Relaxed structures from a DFT study of these cases:
- the reaction ZnCl2(PEt3)* + PEt3(g) → ZnCl2(PEt3)2* at a top Zn atom (originally bonded to 3 O) on bare wurtzite ZnO(10-10)
- the reaction ZnCl2(PEt3)2* + 2 H* (on O) → Zn vacancy holding 2 H + ZnCl2(PEt3)2(g) at a top Zn atom (originally bonded to 3 O) on bare wurtzite ZnO(10-10)
- the reaction Zn* + 2 HCl(g) + 2 PEt3(g) → Zn vacancy holding 2 H + ZnCl2(PEt3)2(g) at a top Zn atom (originally bonded to 3 O) on bare wurtzite ZnO(10-10)
- the etch reaction ZnO(s) + 2 HCl(g) + 2 PEt3(g) → ZnCl2(PEt3)2(g) + H2O(g) of bulk ZnO (P63mc)
- a top Zn atom (originally bonded to 3 O) carrying 2 Cl and 1 PEt3 (the surface has 2 H on its O atoms) on bare wurtzite ZnO(10-10)
- a top Zn atom (originally bonded to 3 O) carrying 2 Cl and 2 PEt3 (the surface has 2 H on its O atoms) on bare wurtzite ZnO(10-10)

They can include metastable forms and reference structures, such as a clean host or a free molecule. Learned potentials proposed many of the starting structures, and made any amorphous part.

A slab (C12Cl2H32O64P2Zn64), relaxed in r2SCAN+rVV10 with the first 64 atoms held:
176
Lattice="12.232 0 0 -5.4269 10.9622 0 0 0 30" pbc="T T F"
O 2.527 0.332 6
O 8.643 0.332 6
O 4.228 3.072 6
O 10.344 3.072 6
O -0.187 5.813 6
O 5.929 5.813 6
O 1.514 8.554 6
O 7.63 8.554 6
Zn 0.992 1.289 6.344
Zn 7.108 1.289 6.344
Zn 2.693 4.03 6.344
Zn 8.809 4.03 6.344
Zn -1.722 6.77 6.344
Zn 4.394 6.77 6.344
Zn -0.02 9.511 6.344
Zn 6.096 9.511 6.344
Zn 3.892 1.382 6.815
Zn 10.008 1.382 6.815
Zn -0.522 4.123 6.815
Zn 5.593 4.123 6.815
Zn 1.179 6.863 6.815
Zn 7.295 6.863 6.815
Zn -3.236 9.604 6.815
Zn 2.88 9.604 6.815
O 5.562 0.35 6.964
O 11.678 0.35 6.964
O 1.147 3.091 6.964
O 7.263 3.091 6.964
O 2.848 5.832 6.964
O 8.964 5.832 6.964
O -1.566 8.572 6.964
O 4.55 8.572 6.964
O 3.349 1.715 8.765
O 9.465 1.715 8.765
O -1.066 4.455 8.765
O 5.05 4.455 8.765
O 0.635 7.196 8.765
O 6.751 7.196 8.765
O -3.779 9.936 8.765
O 2.336 9.936 8.765
Zn 6.102 0.01 8.878
Zn 12.218 0.01 8.878
Zn 1.687 2.75 8.878
Zn 7.803 2.75 8.878
Zn 3.389 5.491 8.878
Zn 9.505 5.491 8.878
Zn -1.026 8.231 8.878
Zn 5.09 8.231 8.878
Zn 3.021 0.02 9.675
Zn 9.136 0.02 9.675
Zn 4.722 2.76 9.675
Zn 10.838 2.76 9.675
Zn 0.307 5.501 9.675
Zn 6.423 5.501 9.675
Zn 2.008 8.242 9.675
Zn 8.124 8.242 9.675
O 0.285 1.722 9.758
O 6.401 1.722 9.758
O 1.986 4.463 9.758
O 8.102 4.463 9.758
O -2.428 7.203 9.758
O 3.688 7.203 9.758
O -0.727 9.944 9.758
O 5.389 9.944 9.758
O 7.597 8.583 11.548
O 2.481 0.33 11.567
O 8.603 0.351 11.56
Zn 0.812 1.38 11.637
Zn 6.93 1.406 11.635
O 4.195 3.07 11.578
O 10.296 3.086 11.553
Zn 2.528 4.129 11.638
Zn 8.616 4.135 11.638
O -0.209 5.828 11.559
O 5.925 5.842 11.564
Zn -1.895 6.851 11.622
Zn 4.252 6.884 11.641
O 1.481 8.582 11.552
Zn -0.194 9.618 11.63
Zn 5.916 9.607 11.649
Zn 10.004 1.376 12.438
Zn -0.523 4.109 12.419
Zn 5.583 4.142 12.447
Zn 1.205 6.861 12.419
Zn -3.233 9.58 12.448
Zn 2.889 9.595 12.44
O 5.548 0.359 12.524
Zn 3.857 1.355 12.485
O 1.142 3.082 12.537
O 2.866 5.831 12.54
O 8.965 5.828 12.545
Zn 7.302 6.911 12.523
O -1.575 8.551 12.522
O 11.673 0.346 12.571
O 7.246 3.094 12.565
O 4.547 8.57 12.58
O -1.117 4.451 14.312
O 0.653 7.245 14.314
O 2.311 9.945 14.348
Zn 6.063 0.03 14.436
O 3.304 1.655 14.392
O 9.434 1.724 14.351
O 5.045 4.457 14.374
Zn 9.403 5.462 14.447
O 6.856 7.243 14.377
Zn -1.026 8.303 14.406
O -3.764 9.878 14.384
Zn 12.197 0.013 14.52
Zn 1.674 2.765 14.479
Zn 7.765 2.769 14.503
Zn 3.376 5.51 14.487
Zn 5.193 8.196 14.54
H -4.047 9.001 14.71
Zn 4.845 2.644 14.927
Zn -1.233 2.654 14.934
Zn 0.389 5.453 14.914
Zn 3.871 10.868 14.934
Zn 6.581 5.493 14.975
Zn 2.222 8.134 14.966
O 1.939 4.497 15.248
O -0.723 9.951 15.249
O 0.306 1.713 15.311
O 6.394 1.703 15.334
O 5.404 9.933 15.318
O 8.084 4.444 15.364
O -2.093 7 15.378
O 3.751 7.181 15.36
Zn -2.321 10.933 15.411
H -2.657 7.351 16.072
H 0.61 9.284 16.694
H 3.166 3.115 16.904
H 7.346 0.799 17.125
H 6.264 3.267 17.167
H 5.275 5.621 17.219
H -0.299 7.079 17.443
H 9.799 0.556 17.511
H 3.731 9.881 17.469
Cl 2.591 0.101 17.623
H 3.341 4.716 17.588
H 7.016 5.628 17.579
H 1.842 8.398 17.674
C 0.862 8.89 17.69
H 1.029 3.746 17.782
C 3.165 3.67 17.849
C 6.038 5.295 17.935
C 3.692 10.826 18.017
C 7.715 0.453 18.102
C 6.061 3.779 18.115
C -0.246 7.933 18.123
H -1.213 8.439 18.091
C 1.802 3.505 18.513
H 7.721 1.345 18.738
P 4.553 3.027 18.841
H 6.889 3.494 18.769
P 0.949 10.362 18.763
H 1.635 2.482 18.852
H 5.835 5.821 18.871
Zn 4.405 0.665 19.044
H 4.119 10.648 19.005
H -0.096 7.553 19.135
H 1.694 4.176 19.367
H 3.389 8.802 19.924
H 2.026 7.69 19.973
H 4.178 4.864 20.371
C 2.455 8.579 20.438
C 1.475 9.75 20.412
C 4.372 3.793 20.491
H 3.479 3.34 20.929
H 0.552 9.501 20.943
H 1.882 10.619 20.938
H 6.479 4.015 21.011
Cl 3.647 0.272 21.093
C 5.575 3.538 21.393
H 5.757 2.466 21.493
H 2.696 8.323 21.471
H 5.39 3.933 22.392

A slab (C12Cl2H32O64P2Zn64), relaxed in r2SCAN+rVV10 with the first 64 atoms held:
176
Lattice="12.232 0 0 -5.4269 10.9622 0 0 0 30" pbc="T T F"
O 2.527 0.332 6
O 8.643 0.332 6
O 4.228 3.072 6
O 10.344 3.072 6
O -0.187 5.813 6
O 5.929 5.813 6
O 1.514 8.554 6
O 7.63 8.554 6
Zn 0.992 1.289 6.344
Zn 7.108 1.289 6.344
Zn 2.693 4.03 6.344
Zn 8.809 4.03 6.344
Zn -1.722 6.77 6.344
Zn 4.394 6.77 6.344
Zn -0.02 9.511 6.344
Zn 6.096 9.511 6.344
Zn 3.892 1.382 6.815
Zn 10.008 1.382 6.815
Zn -0.522 4.123 6.815
Zn 5.593 4.123 6.815
Zn 1.179 6.863 6.815
Zn 7.295 6.863 6.815
Zn -3.236 9.604 6.815
Zn 2.88 9.604 6.815
O 5.562 0.35 6.964
O 11.678 0.35 6.964
O 1.147 3.091 6.964
O 7.263 3.091 6.964
O 2.848 5.832 6.964
O 8.964 5.832 6.964
O -1.566 8.572 6.964
O 4.55 8.572 6.964
O 3.349 1.715 8.765
O 9.465 1.715 8.765
O -1.066 4.455 8.765
O 5.05 4.455 8.765
O 0.635 7.196 8.765
O 6.751 7.196 8.765
O -3.779 9.936 8.765
O 2.336 9.936 8.765
Zn 6.102 0.01 8.878
Zn 12.218 0.01 8.878
Zn 1.687 2.75 8.878
Zn 7.803 2.75 8.878
Zn 3.389 5.491 8.878
Zn 9.505 5.491 8.878
Zn -1.026 8.231 8.878
Zn 5.09 8.231 8.878
Zn 3.021 0.02 9.675
Zn 9.136 0.02 9.675
Zn 4.722 2.76 9.675
Zn 10.838 2.76 9.675
Zn 0.307 5.501 9.675
Zn 6.423 5.501 9.675
Zn 2.008 8.242 9.675
Zn 8.124 8.242 9.675
O 0.285 1.722 9.758
O 6.401 1.722 9.758
O 1.986 4.463 9.758
O 8.102 4.463 9.758
O -2.428 7.203 9.758
O 3.688 7.203 9.758
O -0.727 9.944 9.758
O 5.389 9.944 9.758
O 7.59 8.579 11.538
O 2.48 0.335 11.567
O 8.599 0.354 11.556
Zn 0.806 1.379 11.64
Zn 6.925 1.406 11.638
O 4.19 3.061 11.581
O 10.299 3.092 11.554
Zn 2.53 4.127 11.634
Zn 8.62 4.144 11.642
O -0.212 5.828 11.557
O 5.923 5.843 11.563
Zn -1.897 6.852 11.624
Zn 4.251 6.886 11.644
O 1.481 8.578 11.551
Zn -0.193 9.616 11.631
Zn 5.916 9.613 11.651
Zn 9.995 1.381 12.438
Zn -0.525 4.114 12.424
Zn 5.586 4.136 12.436
Zn 1.199 6.859 12.417
Zn -3.23 9.573 12.423
Zn 2.892 9.598 12.432
O 5.542 0.357 12.523
Zn 3.854 1.352 12.5
O 1.143 3.085 12.542
O 2.861 5.828 12.539
Zn 7.299 6.912 12.522
O -1.569 8.549 12.533
O 11.664 0.352 12.575
O 7.251 3.097 12.556
O 8.969 5.834 12.562
O 4.548 8.573 12.579
O 9.424 1.739 14.345
O -1.099 4.463 14.323
O 0.654 7.224 14.32
O -3.812 9.855 14.328
O 2.297 9.943 14.329
Zn 6.053 0.032 14.44
O 3.297 1.631 14.421
O 5.053 4.457 14.352
O 6.85 7.26 14.375
Zn -1.018 8.294 14.421
Zn 12.173 0.012 14.532
Zn 1.678 2.76 14.469
Zn 7.752 2.788 14.504
Zn 3.389 5.508 14.477
Zn 9.422 5.485 14.471
Zn 5.19 8.22 14.551
H -4.096 8.979 14.658
Zn -1.243 2.659 14.923
Zn 0.427 5.431 14.938
Zn 6.584 5.5 14.95
Zn 2.23 8.132 14.927
Zn 4.83 2.656 14.95
Zn 3.834 10.892 14.958
O 0.299 1.722 15.308
O 6.388 1.709 15.312
O 1.979 4.471 15.289
O 3.751 7.181 15.337
O -0.731 9.954 15.261
O 5.366 9.955 15.344
O 8.084 4.464 15.359
O -2.068 7.006 15.431
Zn -2.368 10.881 15.374
H -2.664 7.384 16.085
H 3.481 3.974 16.86
H 2.502 10.433 16.932
H -0.053 9.326 17.072
H 8.699 1.039 17.25
H 6.296 1.217 17.422
H 1.429 2.446 17.353
H 4.899 3.021 17.428
H 4.958 4.786 17.381
H 1.131 7.187 17.512
Cl -3.254 10.547 17.46
C 4.307 3.932 17.581
C 8.141 0.213 17.708
H -0.331 4.169 17.695
H 1.265 4.889 17.854
H 2.283 8.465 17.886
C 0.159 9.013 18.107
C 1.327 8.031 18.182
C 6.828 0.759 18.264
C 0.572 4.183 18.313
C 1.18 2.788 18.362
H -0.76 8.522 18.447
H 3.36 10.704 18.447
H 0.468 2.045 18.736
H 7.01 1.554 18.996
C 3.776 3.988 19.01
P 0.221 10.569 19.056
H 3.234 4.924 19.18
H 1.449 7.616 19.185
Zn 3.446 0.376 19.278
H 0.285 4.557 19.297
P 2.663 2.593 19.412
H 4.599 3.959 19.728
H 2.749 9.235 20.314
C 0.829 10.19 20.745
H 2.868 10.945 20.718
C 2.333 10.022 20.942
C 2.102 2.928 21.118
H 1.595 3.897 21.14
H 0.275 9.299 21.053
Cl -2.773 10.297 21.079
H 1.362 2.154 21.34
H 5.878 0.028 21.388
H 3.972 3.657 21.974
H 2.544 9.767 21.981
H 3.727 1.902 22.113
C 3.231 2.874 22.142
H 2.834 3.008 23.149

A slab (C12Cl2H32O64P2Zn64), relaxed in r2SCAN+rVV10 with the first 64 atoms held:
176
Lattice="12.232 0 0 -5.4269 10.9622 0 0 0 30" pbc="T T F"
O 2.527 0.332 6
O 8.643 0.332 6
O 4.228 3.072 6
O 10.344 3.072 6
O -0.187 5.813 6
O 5.929 5.813 6
O 1.514 8.554 6
O 7.63 8.554 6
Zn 0.992 1.289 6.344
Zn 7.108 1.289 6.344
Zn 2.693 4.03 6.344
Zn 8.809 4.03 6.344
Zn -1.722 6.77 6.344
Zn 4.394 6.77 6.344
Zn -0.02 9.511 6.344
Zn 6.096 9.511 6.344
Zn 3.892 1.382 6.815
Zn 10.008 1.382 6.815
Zn -0.522 4.123 6.815
Zn 5.593 4.123 6.815
Zn 1.179 6.863 6.815
Zn 7.295 6.863 6.815
Zn -3.236 9.604 6.815
Zn 2.88 9.604 6.815
O 5.562 0.35 6.964
O 11.678 0.35 6.964
O 1.147 3.091 6.964
O 7.263 3.091 6.964
O 2.848 5.832 6.964
O 8.964 5.832 6.964
O -1.566 8.572 6.964
O 4.55 8.572 6.964
O 3.349 1.715 8.765
O 9.465 1.715 8.765
O -1.066 4.455 8.765
O 5.05 4.455 8.765
O 0.635 7.196 8.765
O 6.751 7.196 8.765
O -3.779 9.936 8.765
O 2.336 9.936 8.765
Zn 6.102 0.01 8.878
Zn 12.218 0.01 8.878
Zn 1.687 2.75 8.878
Zn 7.803 2.75 8.878
Zn 3.389 5.491 8.878
Zn 9.505 5.491 8.878
Zn -1.026 8.231 8.878
Zn 5.09 8.231 8.878
Zn 3.021 0.02 9.675
Zn 9.136 0.02 9.675
Zn 4.722 2.76 9.675
Zn 10.838 2.76 9.675
Zn 0.307 5.501 9.675
Zn 6.423 5.501 9.675
Zn 2.008 8.242 9.675
Zn 8.124 8.242 9.675
O 0.285 1.722 9.758
O 6.401 1.722 9.758
O 1.986 4.463 9.758
O 8.102 4.463 9.758
O -2.428 7.203 9.758
O 3.688 7.203 9.758
O -0.727 9.944 9.758
O 5.389 9.944 9.758
O 10.288 3.085 11.542
O 1.477 8.582 11.541
O 7.59 8.588 11.546
O 2.477 0.326 11.566
O 8.589 0.359 11.556
Zn 0.81 1.383 11.644
Zn 6.91 1.408 11.647
O 4.208 3.087 11.563
Zn 2.532 4.129 11.639
Zn 8.611 4.137 11.642
O -0.212 5.831 11.551
O 5.927 5.847 11.564
Zn -1.892 6.853 11.625
Zn -0.198 9.611 11.627
Zn 5.905 9.607 11.648
Zn 4.255 6.889 11.651
Zn 9.989 1.385 12.436
Zn -0.509 4.098 12.399
Zn 1.225 6.841 12.396
Zn 2.878 9.603 12.429
O 5.53 0.345 12.545
Zn 3.854 1.379 12.454
O 1.155 3.079 12.54
Zn 5.572 4.159 12.47
Zn 7.302 6.913 12.522
O -1.589 8.559 12.543
Zn -3.25 9.581 12.45
O 11.661 0.347 12.574
O 7.235 3.099 12.571
O 2.884 5.82 12.551
O 8.968 5.834 12.552
O 4.539 8.581 12.595
O 3.298 1.737 14.326
O -1.12 4.377 14.259
O 0.706 7.287 14.253
O 2.292 9.951 14.34
O 9.422 1.723 14.352
O 5.022 4.475 14.394
Zn 9.426 5.417 14.436
O 6.867 7.256 14.37
Zn -0.983 8.315 14.395
O -3.76 9.919 14.399
Zn 6.03 0.002 14.46
Zn 12.167 0.007 14.513
Zn 1.654 2.841 14.52
Zn 7.75 2.772 14.514
Zn 3.322 5.496 14.535
Zn 5.218 8.212 14.563
H -3.975 9.06 14.812
Zn -1.212 2.611 14.921
Zn 2.289 8.12 14.893
Zn 3.842 10.874 14.939
Zn 4.852 2.661 14.961
Zn 6.57 5.511 14.971
Zn 0.231 5.555 14.993
Zn 3.108 0.049 15.292
O 0.331 1.688 15.325
O 6.385 1.685 15.329
O 1.822 4.58 15.296
O 8.07 4.461 15.356
O -1.719 6.768 15.385
O 3.787 7.176 15.367
O -0.764 9.934 15.355
O 5.376 9.954 15.369
H -2.191 7.098 16.169
H 0.457 8.475 16.665
H 5.878 0.419 17.15
H 8.119 1.102 17.333
Cl 2.966 1.021 17.44
Cl -3.407 8.307 17.448
H 2.806 10.298 17.35
H 0.817 6.097 17.499
H -5.23 10.695 17.574
C 0.804 8.248 17.681
H 1.898 8.314 17.697
C 7.872 0.205 17.909
H -0.74 6.758 18.04
C 6.358 0.182 18.105
H 11.021 0.613 18.121
C 0.343 6.862 18.123
C 6.362 10.867 18.437
Zn -2.208 9.91 18.461
P 0.111 9.616 18.667
H 5.872 9.921 18.677
H 8.429 0.241 18.846
H 6.038 0.975 18.789
H 0.632 6.648 19.154
H 0.828 1.409 19.309
C 0.341 0.479 19.615
H 7.374 8.274 19.929
H 2.4 8.071 20.043
P -3.75 10.346 20.219
C 0.621 9.276 20.402
H 2.743 9.764 20.372
H -0.312 0.712 20.465
C 2.09 8.934 20.635
H 3.96 1.219 20.69
H -0.018 8.458 20.748
C 7.647 8.835 20.827
H 2.529 2.221 20.855
H 0.327 10.157 20.983
H 5.649 9.589 21.222
H -3.814 8.239 21.326
C 3.136 1.47 21.361
C 2.315 0.231 21.715
H 2.262 8.692 21.686
C 6.443 9.048 21.738
H 6.032 8.087 22.053
H -2.493 10.465 22.249
H 3.553 1.927 22.26
H 1.481 0.492 22.374
H 6.703 9.607 22.638

A slab (C12Cl2H32O64P2Zn64), relaxed in r2SCAN+rVV10 with the first 64 atoms held:
176
Lattice="12.232 0 0 -5.4269 10.9622 0 0 0 30" pbc="T T F"
O 2.527 0.332 6
O 8.643 0.332 6
O 4.228 3.072 6
O 10.344 3.072 6
O -0.187 5.813 6
O 5.929 5.813 6
O 1.514 8.554 6
O 7.63 8.554 6
Zn 0.992 1.289 6.344
Zn 7.108 1.289 6.344
Zn 2.693 4.03 6.344
Zn 8.809 4.03 6.344
Zn -1.722 6.77 6.344
Zn 4.394 6.77 6.344
Zn -0.02 9.511 6.344
Zn 6.096 9.511 6.344
Zn 3.892 1.382 6.815
Zn 10.008 1.382 6.815
Zn -0.522 4.123 6.815
Zn 5.593 4.123 6.815
Zn 1.179 6.863 6.815
Zn 7.295 6.863 6.815
Zn -3.236 9.604 6.815
Zn 2.88 9.604 6.815
O 5.562 0.35 6.964
O 11.678 0.35 6.964
O 1.147 3.091 6.964
O 7.263 3.091 6.964
O 2.848 5.832 6.964
O 8.964 5.832 6.964
O -1.566 8.572 6.964
O 4.55 8.572 6.964
O 3.349 1.715 8.765
O 9.465 1.715 8.765
O -1.066 4.455 8.765
O 5.05 4.455 8.765
O 0.635 7.196 8.765
O 6.751 7.196 8.765
O -3.779 9.936 8.765
O 2.336 9.936 8.765
Zn 6.102 0.01 8.878
Zn 12.218 0.01 8.878
Zn 1.687 2.75 8.878
Zn 7.803 2.75 8.878
Zn 3.389 5.491 8.878
Zn 9.505 5.491 8.878
Zn -1.026 8.231 8.878
Zn 5.09 8.231 8.878
Zn 3.021 0.02 9.675
Zn 9.136 0.02 9.675
Zn 4.722 2.76 9.675
Zn 10.838 2.76 9.675
Zn 0.307 5.501 9.675
Zn 6.423 5.501 9.675
Zn 2.008 8.242 9.675
Zn 8.124 8.242 9.675
O 0.285 1.722 9.758
O 6.401 1.722 9.758
O 1.986 4.463 9.758
O 8.102 4.463 9.758
O -2.428 7.203 9.758
O 3.688 7.203 9.758
O -0.727 9.944 9.758
O 5.389 9.944 9.758
O 7.577 8.57 11.524
O 2.488 0.363 11.558
O 8.581 0.353 11.551
Zn 0.806 1.392 11.642
O 4.218 3.077 11.605
O 10.308 3.096 11.558
Zn 2.546 4.128 11.641
Zn 8.609 4.118 11.63
O -0.206 5.818 11.556
O 5.917 5.843 11.568
Zn -1.885 6.85 11.612
Zn 4.246 6.886 11.65
O 1.479 8.57 11.554
Zn -0.187 9.623 11.634
Zn 5.915 9.613 11.646
Zn 6.895 1.397 11.653
Zn 9.969 1.389 12.43
Zn -0.504 4.102 12.422
Zn 1.201 6.85 12.415
Zn -3.227 9.577 12.351
Zn 2.883 9.6 12.431
O 11.643 0.368 12.549
Zn 3.859 1.368 12.517
Zn 5.608 4.161 12.505
O 8.968 5.821 12.502
Zn 7.299 6.894 12.523
O -1.574 8.554 12.509
O 5.53 0.343 12.564
O 1.165 3.082 12.567
O 7.252 3.082 12.562
O 2.865 5.826 12.563
O 4.547 8.581 12.581
O -3.869 9.883 14.221
O 9.413 1.732 14.345
O -1.053 4.486 14.338
O 0.585 7.198 14.315
O 2.259 9.954 14.326
O 5.145 4.495 14.437
Zn 9.453 5.439 14.374
O 6.933 7.318 14.369
Zn -1.098 8.246 14.412
Zn 5.99 0.01 14.519
Zn 12.145 0.059 14.493
O 3.317 1.598 14.459
Zn 1.699 2.728 14.515
Zn 7.721 2.784 14.524
Zn 3.462 5.508 14.512
Zn 5.219 8.212 14.535
H -4.236 9.016 14.501
Zn -1.273 2.679 14.926
Zn 0.547 5.374 14.893
Zn 2.166 8.131 14.877
Zn 3.817 10.871 14.907
Zn 4.838 2.681 14.982
Zn 6.632 5.599 15.231
H -3.351 7.498 15.217
O 0.269 1.74 15.319
O 6.375 1.695 15.339
O 2.074 4.436 15.308
O 8.146 4.453 15.332
O -2.45 7.147 15.31
O 3.72 7.239 15.281
O -0.774 9.875 15.329
O 5.369 9.968 15.335
Zn -2.41 10.8 15.311
H -0.091 6.438 16.908
H 9.409 5.398 17.032
H -1.305 8.586 17.23
Cl -3.637 10.319 17.302
Cl 6.254 6.601 17.411
H 0.997 7.744 17.375
H 4.007 8.546 17.386
H 3.002 9.999 17.394
H 5.379 10.648 17.558
C 0.176 7.113 17.727
C 3.686 9.392 17.998
H -1.459 5.006 18.083
C -2.491 5.37 18.073
C -1.02 7.98 18.093
Zn 7.738 8.243 18.112
H 8.729 3.493 18.314
C 4.862 10.257 18.442
H 0.552 6.5 18.547
P -2.518 7.095 18.676
H 3.107 9.021 18.847
C 8.824 4.435 18.858
H 7.819 4.848 18.946
H -0.766 8.689 18.89
H 9.944 0.142 19.046
P 6.15 9.4 19.426
H 0.161 0.638 19.663
H 9.208 4.22 19.858
H 4.598 7.701 19.956
H -3.274 10.255 20.255
C 6.869 10.786 20.388
H -0.892 5.301 20.528
C -2.302 6.961 20.497
C 5.228 8.329 20.591
H -0.137 6.885 20.688
H 6.755 6.817 20.828
H -3.174 6.42 20.876
H -2.376 7.977 20.895
C -1.012 6.294 20.963
C -4.006 10.509 21.024
H 11.556 0.14 21.132
H 4.562 8.952 21.198
H 1.786 0.433 21.548
C 6.115 7.441 21.456
H -4.048 9.692 21.746
H -1.007 6.184 22.049
H 5.508 6.775 22.072
H 6.754 8.019 22.125

A slab (C12Cl2H32O64P2Zn64), relaxed in r2SCAN+rVV10 with the first 64 atoms held:
176
Lattice="12.232 0 0 -5.4269 10.9622 0 0 0 30" pbc="T T F"
O 2.527 0.332 6
O 8.643 0.332 6
O 4.228 3.072 6
O 10.344 3.072 6
O -0.187 5.813 6
O 5.929 5.813 6
O 1.514 8.554 6
O 7.63 8.554 6
Zn 0.992 1.289 6.344
Zn 7.108 1.289 6.344
Zn 2.693 4.03 6.344
Zn 8.809 4.03 6.344
Zn -1.722 6.77 6.344
Zn 4.394 6.77 6.344
Zn -0.02 9.511 6.344
Zn 6.096 9.511 6.344
Zn 3.892 1.382 6.815
Zn 10.008 1.382 6.815
Zn -0.522 4.123 6.815
Zn 5.593 4.123 6.815
Zn 1.179 6.863 6.815
Zn 7.295 6.863 6.815
Zn -3.236 9.604 6.815
Zn 2.88 9.604 6.815
O 5.562 0.35 6.964
O 11.678 0.35 6.964
O 1.147 3.091 6.964
O 7.263 3.091 6.964
O 2.848 5.832 6.964
O 8.964 5.832 6.964
O -1.566 8.572 6.964
O 4.55 8.572 6.964
O 3.349 1.715 8.765
O 9.465 1.715 8.765
O -1.066 4.455 8.765
O 5.05 4.455 8.765
O 0.635 7.196 8.765
O 6.751 7.196 8.765
O -3.779 9.936 8.765
O 2.336 9.936 8.765
Zn 6.102 0.01 8.878
Zn 12.218 0.01 8.878
Zn 1.687 2.75 8.878
Zn 7.803 2.75 8.878
Zn 3.389 5.491 8.878
Zn 9.505 5.491 8.878
Zn -1.026 8.231 8.878
Zn 5.09 8.231 8.878
Zn 3.021 0.02 9.675
Zn 9.136 0.02 9.675
Zn 4.722 2.76 9.675
Zn 10.838 2.76 9.675
Zn 0.307 5.501 9.675
Zn 6.423 5.501 9.675
Zn 2.008 8.242 9.675
Zn 8.124 8.242 9.675
O 0.285 1.722 9.758
O 6.401 1.722 9.758
O 1.986 4.463 9.758
O 8.102 4.463 9.758
O -2.428 7.203 9.758
O 3.688 7.203 9.758
O -0.727 9.944 9.758
O 5.389 9.944 9.758
O 8.603 0.356 11.549
O 4.181 3.099 11.55
O 7.603 8.568 11.538
O 2.501 0.335 11.56
Zn 0.835 1.383 11.635
Zn 6.934 1.396 11.622
O 10.295 3.077 11.566
Zn 8.614 4.123 11.637
O -0.211 5.825 11.567
O 5.913 5.821 11.568
Zn -1.895 6.87 11.628
Zn 4.238 6.856 11.633
O 1.487 8.586 11.564
Zn -0.195 9.629 11.631
Zn 5.942 9.601 11.622
Zn 2.503 4.14 11.654
Zn -0.539 4.112 12.44
Zn 1.18 6.876 12.441
Zn 2.896 9.618 12.447
O 11.666 0.339 12.545
Zn 3.872 1.4 12.458
Zn 9.999 1.36 12.46
Zn 5.563 4.118 12.469
O 8.97 5.815 12.529
Zn 7.313 6.898 12.504
O -1.554 8.565 12.525
O 4.549 8.576 12.541
Zn -3.262 9.572 12.51
O 5.56 0.369 12.555
O 1.129 3.082 12.572
O 7.241 3.073 12.576
O 2.846 5.841 12.574
O 6.791 7.175 14.347
O 2.353 9.959 14.341
Zn 0.133 0.02 14.391
Zn 6.093 0.027 14.431
O 3.386 1.732 14.353
O 9.45 1.687 14.358
O 5.048 4.402 14.379
O -1.114 4.488 14.361
O 0.592 7.232 14.362
Zn 5.141 8.102 14.389
Zn -1.085 8.299 14.441
O -3.733 9.913 14.351
Zn 1.696 2.733 14.525
Zn 7.783 2.745 14.465
Zn 3.404 5.488 14.526
Zn 9.425 5.521 14.45
Zn 0.467 5.405 14.914
Zn 6.581 5.426 14.917
Zn 2.176 8.148 14.945
Zn -1.238 2.666 14.953
Zn -2.265 10.88 14.956
H -3.315 7.756 15.141
O 5.418 9.927 15.25
Zn 9.142 0.01 15.267
O 0.285 1.69 15.322
Zn 4.746 2.732 15.302
O 8.11 4.419 15.318
O 1.991 4.459 15.307
O 3.72 7.214 15.327
O -2.493 7.251 15.278
O -0.672 9.961 15.32
O 6.446 1.682 15.465
H 5.648 9.779 16.175
H 0.783 9.071 16.638
H 9.732 2.81 16.874
H -2.473 9.527 17.139
H 2.896 0.35 17.288
H 7.568 4.925 17.254
Zn 6.486 1.47 17.398
H 9.932 4.491 17.354
H -1.089 7.736 17.444
Cl 8.843 0.091 17.513
Cl 4.253 2.787 17.54
H 0.365 6.742 17.533
C 10.097 3.462 17.677
C 0.766 8.846 17.709
H -1.064 3.292 17.809
C -2.583 10.362 17.831
C -0.125 7.63 17.946
H 1.792 8.676 18.045
H 6.035 4.91 18.121
C 7.12 4.865 18.255
H -3.581 10.309 18.272
P 0.247 10.445 18.468
H 7.408 6.954 18.675
P 7.514 3.162 18.784
C -1.53 10.331 18.933
C 9.34 3.133 18.959
H -0.3 7.434 19.005
C 7.624 5.994 19.147
H 9.596 2.127 19.299
H 8.705 5.944 19.293
H -1.648 9.425 19.536
H 3.746 0.22 19.605
H 9.613 3.83 19.759
H 2.085 10.667 19.969
H 7.146 5.993 20.129
C 1.034 10.416 20.136
H 4.95 2.419 20.303
H 5.128 4.155 20.395
H 1.413 8.295 20.427
C 7.01 3.078 20.55
H 6.018 0.288 20.69
C 5.512 3.214 20.793
H 7.387 2.129 20.94
C 0.926 9.125 20.941
H 7.558 3.867 21.075
H -0.111 8.843 21.13
H 5.295 3.184 21.862
H 1.415 9.244 21.909
